Relaxed structures: P-3m1 Sc2C(0001) on Pnma GeS(100)

8 cells of Sc2C(0001) on 5 of GeS(100), with [1-100] along [011]; the film is strained by +5.0% and −1.1% in the plane and −0.1% along its normal. The learned potential PET-MAD placed the film on the substrate, for up to three pairs of terminations. DFT then relaxed up to 6 Å on each side of the interface, with the rest of the substrate held and the rest of the film rigid, and the same atoms of each slab alone.

The strained slab of P-3m1 Sc2C(0001) alone (24 C and 48 Sc atoms), relaxed in r2SCAN+rVV10:
72
Lattice="3.6021 4.4093 0 -10.8062 8.8186 0 0 0 26.88" pbc="T T F"
Sc -0.17 1.771 6.861
Sc -2.872 3.975 6.861
Sc 0.28 5.078 6.861
Sc -5.573 6.18 6.861
Sc -2.421 7.282 6.861
Sc -8.275 8.385 6.861
Sc -5.123 9.487 6.861
Sc -7.824 11.692 6.861
C -2.108 2.154 7.914
C 1.044 3.256 7.914
C -4.81 4.359 7.914
C -1.658 5.461 7.914
C -7.511 6.563 7.914
C -4.359 7.666 7.914
C -10.213 8.768 7.914
C -7.061 9.87 7.914
Sc -0.919 3.611 9.249
Sc 2.233 4.713 9.249
Sc -3.62 5.815 9.249
Sc -0.468 6.918 9.249
Sc -6.322 8.02 9.249
Sc -3.17 9.122 9.249
Sc -9.024 10.225 9.249
Sc -5.872 11.327 9.249
Sc -2.282 1.951 12.214
Sc 0.87 3.053 12.214
Sc -4.984 4.156 12.214
Sc -1.832 5.258 12.214
Sc -7.685 6.36 12.214
Sc -4.534 7.463 12.214
Sc -10.387 8.565 12.214
Sc -7.235 9.667 12.214
C -1.077 3.423 13.434
C 2.075 4.525 13.434
C -3.779 5.628 13.434
C -0.627 6.73 13.434
C -6.48 7.832 13.434
C -3.328 8.935 13.434
C -9.182 10.037 13.434
C -6.03 11.139 13.434
Sc -0.325 1.59 14.656
Sc -3.026 3.794 14.656
Sc 0.126 4.897 14.656
Sc -5.728 5.999 14.656
Sc -2.576 7.101 14.656
Sc -8.429 8.204 14.656
Sc -5.277 9.306 14.656
Sc -7.979 11.511 14.656
Sc -1.336 3.089 17.584
Sc 1.816 4.191 17.584
Sc -4.037 5.293 17.584
Sc -0.885 6.396 17.584
Sc -6.739 7.498 17.584
Sc -3.587 8.6 17.584
Sc -9.44 9.703 17.584
Sc -6.289 10.805 17.584
C -0.585 1.251 18.843
C -3.286 3.455 18.843
C -0.135 4.558 18.843
C -5.988 5.66 18.843
C -2.836 6.763 18.843
C -8.69 7.865 18.843
C -5.538 8.967 18.843
C -8.239 11.172 18.843
Sc 0.625 2.732 19.979
Sc -2.077 4.936 19.979
Sc 1.075 6.039 19.979
Sc -4.778 7.141 19.979
Sc -1.627 8.243 19.979
Sc -7.48 9.346 19.979
Sc -4.328 10.448 19.979
Sc -7.03 12.653 19.979
